Relaxed structures: Fm-3m Cs2PbCl6(111) on Fd-3m Si(100)

3 cells of Cs2PbCl6(111) on 10 of Si(100), with [10-1] along [011]; the film is strained by +4.7% and +0.7% in the plane and −1.2% along its normal. The learned potential PET-MAD placed the film on the substrate, for up to three pairs of terminations. DFT then relaxed up to 6 Å on each side of the interface, with the rest of the substrate held and the rest of the film rigid, and the same atoms of each slab alone.

The interface (72 Cl, 24 Cs, 20 H, 12 Pb and 170 Si atoms), relaxed in r2SCAN+rVV10:
298
Lattice="-7.6806 0 0 -3.8403 -19.2015 0 0 0 60.48" pbc="T T F"
H -9.598 -17.542 6.719
H -5.758 -17.542 6.719
H -9.598 -13.702 6.719
H -5.758 -13.702 6.719
H -9.598 -9.861 6.719
H -5.758 -9.861 6.719
H -5.758 -6.021 6.719
H -1.917 -6.021 6.719
H -5.758 -2.181 6.719
H -1.918 -2.181 6.719
H -9.606 -15.511 7.869
H -5.766 -15.511 7.869
H -9.606 -11.671 7.869
H -5.766 -11.671 7.869
H -5.766 -7.83 7.869
H -1.926 -7.83 7.869
H -5.766 -3.99 7.869
H -1.926 -3.99 7.869
H -5.766 -0.15 7.869
H -1.926 -0.15 7.869
Si -9.601 -16.978 8.092
Si -5.761 -16.978 8.092
Si -9.601 -13.138 8.092
Si -5.761 -13.138 8.092
Si -5.761 -9.298 8.092
Si -1.92 -9.298 8.092
Si -5.761 -5.457 8.092
Si -1.921 -5.457 8.092
Si -5.761 -1.617 8.092
Si -1.921 -1.617 8.092
Si -7.682 -17.306 9.383
Si -3.842 -17.306 9.383
Si -7.682 -13.466 9.383
Si -3.842 -13.466 9.383
Si -7.682 -9.625 9.383
Si -3.842 -9.625 9.383
Si -7.682 -5.785 9.383
Si -3.842 -5.785 9.383
Si -7.682 -1.945 9.383
Si -3.842 -1.945 9.383
Si -7.68 -15.384 10.74
Si -3.84 -15.384 10.74
Si -7.68 -11.543 10.74
Si -3.84 -11.543 10.74
Si -7.68 -7.703 10.74
Si -3.84 -7.703 10.74
Si -7.68 -3.863 10.74
Si -3.84 -3.863 10.74
Si -7.68 -0.022 10.74
Si -3.84 -0.022 10.74
Si -9.601 -19.199 12.096
Si -5.761 -19.199 12.096
Si -9.601 -15.359 12.096
Si -5.761 -15.359 12.096
Si -9.601 -11.519 12.096
Si -5.761 -11.519 12.096
Si -5.761 -7.679 12.096
Si -1.92 -7.679 12.096
Si -5.761 -3.838 12.096
Si -1.921 -3.838 12.096
Si -9.601 -17.281 13.451
Si -5.76 -17.281 13.451
Si -9.601 -13.441 13.451
Si -5.76 -13.441 13.451
Si -5.76 -9.601 13.451
Si -1.92 -9.601 13.451
Si -5.76 -5.76 13.451
Si -1.92 -5.76 13.451
Si -5.76 -1.92 13.451
Si -1.92 -1.92 13.451
Si -7.681 -17.281 14.808
Si -3.84 -17.281 14.808
Si -7.681 -13.441 14.808
Si -3.84 -13.441 14.808
Si -7.681 -9.601 14.808
Si -3.84 -9.601 14.808
Si -7.681 -5.76 14.808
Si -3.84 -5.76 14.808
Si -7.681 -1.92 14.808
Si -3.84 -1.92 14.808
Si -7.681 -15.361 16.166
Si -3.84 -15.361 16.166
Si -7.681 -11.521 16.166
Si -3.84 -11.521 16.166
Si -7.681 -7.681 16.166
Si -3.84 -7.681 16.166
Si -7.681 -3.84 16.166
Si -3.84 -3.84 16.166
Si -3.84 0 16.166
Si 0 0 16.166
Si -9.601 -15.361 17.524
Si -5.76 -15.361 17.524
Si -9.601 -11.521 17.524
Si -5.76 -11.521 17.524
Si -5.76 -7.681 17.524
Si -1.92 -7.681 17.524
Si -5.76 -3.84 17.524
Si -1.92 -3.84 17.524
Si -5.76 0 17.524
Si -1.92 0 17.524
Si -9.601 -17.281 18.882
Si -5.76 -17.281 18.882
Si -9.601 -13.441 18.882
Si -5.76 -13.441 18.882
Si -5.76 -9.601 18.882
Si -1.92 -9.601 18.882
Si -5.76 -5.76 18.882
Si -1.92 -5.76 18.882
Si -5.76 -1.92 18.882
Si -1.92 -1.92 18.882
Si -7.681 -17.281 20.239
Si -3.84 -17.281 20.239
Si -7.681 -13.441 20.239
Si -3.84 -13.441 20.239
Si -7.681 -9.601 20.239
Si -3.84 -9.601 20.239
Si -7.681 -5.76 20.239
Si -3.84 -5.76 20.239
Si -7.681 -1.92 20.239
Si -3.84 -1.92 20.239
Si -7.681 -15.361 21.597
Si -3.84 -15.361 21.597
Si -7.681 -11.521 21.597
Si -3.84 -11.521 21.597
Si -7.681 -7.681 21.597
Si -3.84 -7.681 21.597
Si -7.681 -3.84 21.597
Si -3.84 -3.84 21.597
Si -3.84 0 21.597
Si 0 0 21.597
Si -9.601 -15.361 22.955
Si -5.76 -15.361 22.955
Si -9.601 -11.521 22.955
Si -5.76 -11.521 22.955
Si -5.76 -7.681 22.955
Si -1.92 -7.681 22.955
Si -5.76 -3.84 22.955
Si -1.92 -3.84 22.955
Si -5.76 0 22.955
Si -1.92 0 22.955
Si -9.601 -17.281 24.313
Si -5.76 -17.281 24.313
Si -9.601 -13.441 24.313
Si -5.76 -13.441 24.313
Si -5.76 -9.601 24.313
Si -1.92 -9.601 24.313
Si -5.76 -5.76 24.313
Si -1.92 -5.76 24.313
Si -5.76 -1.92 24.313
Si -1.92 -1.92 24.313
Si -3.838 -17.266 25.6
Si -3.839 -13.437 25.616
Si -7.684 -1.908 25.6
Si -7.687 -17.275 25.741
Si -7.682 -13.456 25.73
Si -7.681 -9.665 25.703
Si -3.837 -9.522 25.674
Si -7.68 -5.838 25.66
Si -3.845 -5.688 25.692
Si -3.836 -1.899 25.725
Si -11.508 -19.179 26.909
Si -3.86 -15.365 26.937
Si -3.85 -11.5 26.909
Si -7.679 -3.851 26.865
Si -7.707 -19.195 27.14
Si -7.671 -11.554 27.145
Si -7.669 -7.765 27.077
Si -3.839 -7.575 27.074
Si -3.865 -3.804 27.13
Si -7.669 -15.36 27.153
Si -1.815 -3.817 28.331
Si -5.669 -19.186 28.361
Si -9.699 -15.338 28.405
Si -5.661 -15.268 28.433
Si -9.707 -11.574 28.389
Si -5.648 -11.64 28.392
Si -5.902 -3.726 28.356
Si -5.878 -0.098 28.414
Si -5.753 -7.663 28.491
Si -1.911 -7.656 28.471
Si -10.299 -17.311 29.526
Si -1.105 -1.901 29.506
Si -5.038 -17.253 29.555
Si -2.843 -13.459 29.588
Si -5.059 -9.676 29.559
Si -2.624 -9.634 29.567
Si -6.422 -5.659 29.587
Si -1.19 -5.691 29.61
Si -6.377 -1.933 29.839
Si -5.224 -13.443 29.879
Cl -2.236 -1.813 31.336
Cl -5.531 -5.209 31.432
Cl -9.51 -17.354 31.514
Cl -9.612 -9.823 31.548
Cl -1.976 -5.319 31.511
Cl -5.663 -17.282 31.598
Cl -9.763 -13.511 31.595
Cl -5.653 -9.957 31.573
Cl -7.466 -7.178 33.136
Cs -6.858 -13.37 33.229
Cs -7.262 -0.891 33.169
Cs -3.833 -7.555 33.354
Pb -3.512 -15.822 34.03
Pb -3.705 -3.224 34.117
Pb -7.588 -9.587 34.368
Cl -9.079 -14.966 35.235
Cl -1.769 -2.084 35.413
Cl -11.185 -17.901 35.618
Cl -5.407 -2.033 35.693
Cl -5.167 -14.75 35.76
Cl -3.62 -5.219 35.751
Cl -5.66 -8.691 35.902
Cl -1.773 -8.578 35.882
Cs -7.365 -18.02 36.042
Cs -7.498 -5.403 36.004
Cl -7.533 -11.796 36.069
Cs -3.53 -11.62 36.107
Cl -9.255 -19.14 38.873
Cl -5.641 -19.139 38.868
Cl -7.449 -16.015 38.869
Cs -3.608 -15.981 38.879
Cl -9.481 -12.739 38.868
Cl -5.415 -12.739 38.873
Cs -7.448 -9.58 38.879
Cl -3.608 -9.615 38.869
Cl -5.641 -6.338 38.868
Cl -1.574 -6.339 38.873
Cl -7.449 -3.214 38.869
Cs -3.608 -3.18 38.879
Pb -7.447 -18.098 40.332
Pb -3.607 -11.697 40.332
Pb -7.447 -5.297 40.332
Cl -9.253 -17.057 41.793
Cl -5.643 -17.053 41.794
Cs -7.448 -13.814 41.786
Cl -3.605 -13.78 41.795
Cl -9.483 -10.652 41.794
Cl -5.413 -10.657 41.793
Cl -7.445 -7.379 41.795
Cs -3.607 -7.413 41.786
Cl -5.643 -4.252 41.794
Cl -1.572 -4.256 41.793
Cs -7.448 -1.013 41.786
Cl -3.605 -0.979 41.795
Cl -11.289 -18.148 44.79
Cs -7.448 -18.114 44.8
Cl -9.255 -14.873 44.794
Cl -5.641 -14.872 44.789
Cl -7.449 -11.748 44.79
Cs -3.608 -11.714 44.8
Cl -5.415 -8.472 44.794
Cl -1.801 -8.472 44.789
Cs -7.448 -5.313 44.8
Cl -3.608 -5.348 44.79
Cl -5.641 -2.071 44.789
Cl -1.574 -2.072 44.794
Pb -7.447 -13.831 46.253
Pb -3.607 -7.43 46.253
Pb -7.447 -1.03 46.253
Cl -9.483 -19.186 47.715
Cl -5.413 -19.191 47.714
Cl -7.445 -15.913 47.716
Cs -3.607 -15.947 47.707
Cl -9.253 -12.79 47.714
Cl -5.643 -12.786 47.715
Cs -7.448 -9.547 47.707
Cl -3.605 -9.513 47.716
Cl -5.413 -6.39 47.714
Cl -1.802 -6.386 47.715
Cl -7.445 -3.112 47.716
Cs -3.607 -3.146 47.707
Cs -7.447 -13.795 50.72
Cl -3.61 -13.843 50.734
Cl -7.451 -7.442 50.734
Cs -3.606 -7.394 50.72
Cs -7.447 -0.994 50.72
Cl -3.61 -1.042 50.734
Cl -9.49 -16.937 50.755
Cl -5.411 -16.936 50.754
Cl -9.251 -10.535 50.754
Cl -5.65 -10.537 50.755
Cl -5.411 -4.135 50.754
Cl -1.809 -4.136 50.755
Pb -3.608 -15.896 52.24
Pb -7.449 -9.495 52.24
Pb -3.608 -3.095 52.24
Cs -7.444 -18.003 53.504
Cs -3.603 -11.603 53.504
Cs -7.444 -5.202 53.504
Cl -3.616 -17.982 53.674
Cl -9.465 -14.842 53.658
Cl -5.436 -14.839 53.655
Cl -7.457 -11.581 53.674
Cl -9.277 -8.439 53.655
Cl -5.625 -8.441 53.658
Cl -3.616 -5.181 53.674
Cl -5.437 -2.038 53.655
Cl -1.784 -2.041 53.658

The strained slab of Fm-3m Cs2PbCl6(111) alone (72 Cl, 24 Cs and 12 Pb atoms), relaxed in r2SCAN+rVV10:
108
Lattice="-7.6806 0 0 -3.8403 -19.2015 0 0 0 34.56" pbc="T T F"
Cl -9.44 -16.95 6.939
Cl -5.432 -16.951 6.942
Cl -3.597 -13.795 6.923
Cl -9.271 -10.553 6.943
Cl -5.598 -10.549 6.942
Cl -7.439 -7.395 6.921
Cl -5.433 -4.154 6.942
Cl -1.761 -4.15 6.941
Cl -3.602 -0.996 6.919
Cs -7.431 -13.792 7.099
Cs -3.592 -7.392 7.098
Cs -7.437 -0.993 7.095
Pb -3.594 -15.889 8.342
Pb -7.435 -9.487 8.342
Pb -3.598 -3.087 8.342
Cl -9.473 -14.846 9.839
Cl -5.394 -14.847 9.842
Cl -9.236 -8.445 9.841
Cl -5.635 -8.441 9.839
Cl -5.399 -2.045 9.839
Cl -1.798 -2.04 9.837
Cs -7.439 -17.987 9.851
Cl -3.593 -17.944 9.857
Cs -3.592 -11.587 9.853
Cl -7.433 -11.541 9.86
Cs -7.435 -5.185 9.852
Cl -3.594 -5.14 9.86
Cl -9.237 -18.998 12.859
Cl -5.623 -18.998 12.854
Cl -7.431 -15.874 12.855
Cs -3.59 -15.84 12.865
Cl -9.464 -12.597 12.854
Cl -5.397 -12.598 12.859
Cl -3.59 -9.473 12.855
Cs -7.43 -9.439 12.865
Cl -5.623 -6.197 12.854
Cl -1.557 -6.197 12.859
Cl -7.431 -3.073 12.855
Cs -3.59 -3.039 12.865
Pb -7.429 -17.957 14.318
Pb -3.589 -11.556 14.318
Pb -7.429 -5.156 14.318
Cl -9.235 -16.916 15.779
Cl -5.625 -16.912 15.78
Cs -7.43 -13.673 15.771
Cl -3.587 -13.638 15.781
Cl -9.465 -10.511 15.78
Cl -5.395 -10.516 15.779
Cs -3.59 -7.272 15.771
Cl -7.428 -7.238 15.781
Cl -5.625 -4.111 15.78
Cl -1.555 -4.115 15.779
Cs -7.43 -0.872 15.771
Cl -3.587 -0.838 15.781
Cl -11.271 -18.007 18.776
Cs -7.43 -17.973 18.786
Cl -9.237 -14.732 18.78
Cl -5.623 -14.731 18.775
Cl -7.431 -11.607 18.776
Cs -3.59 -11.573 18.786
Cl -5.397 -8.331 18.78
Cl -1.783 -8.33 18.775
Cs -7.43 -5.172 18.786
Cl -3.591 -5.207 18.776
Cl -5.623 -1.93 18.775
Cl -1.557 -1.931 18.78
Pb -7.429 -13.69 20.238
Pb -3.589 -7.289 20.238
Pb -7.429 -0.889 20.238
Cl -9.465 -19.045 21.701
Cl -5.395 -19.05 21.7
Cl -7.428 -15.772 21.701
Cs -3.59 -15.806 21.692
Cl -9.235 -12.649 21.7
Cl -5.625 -12.645 21.701
Cs -7.43 -9.406 21.692
Cl -3.587 -9.371 21.701
Cl -5.395 -6.249 21.7
Cl -1.785 -6.244 21.701
Cl -7.428 -2.971 21.701
Cs -3.59 -3.005 21.692
Cl -9.472 -16.796 24.741
Cl -5.393 -16.795 24.74
Cs -7.429 -13.654 24.706
Cl -3.592 -13.702 24.72
Cl -9.234 -10.394 24.74
Cl -5.632 -10.396 24.741
Cl -7.433 -7.301 24.72
Cs -3.588 -7.253 24.706
Cl -5.393 -3.994 24.74
Cl -1.792 -3.995 24.741
Cs -7.429 -0.853 24.706
Cl -3.592 -0.901 24.72
Pb -3.591 -15.755 26.226
Pb -7.431 -9.354 26.226
Pb -3.591 -2.954 26.226
Cs -7.426 -17.862 27.49
Cs -3.586 -11.462 27.49
Cs -7.426 -5.061 27.49
Cl -9.447 -14.701 27.644
Cl -5.419 -14.698 27.64
Cl -9.259 -8.298 27.64
Cl -5.607 -8.3 27.644
Cl -5.419 -1.897 27.64
Cl -1.767 -1.9 27.644
Cl -3.599 -17.841 27.659
Cl -7.439 -11.44 27.659
Cl -3.599 -5.04 27.659
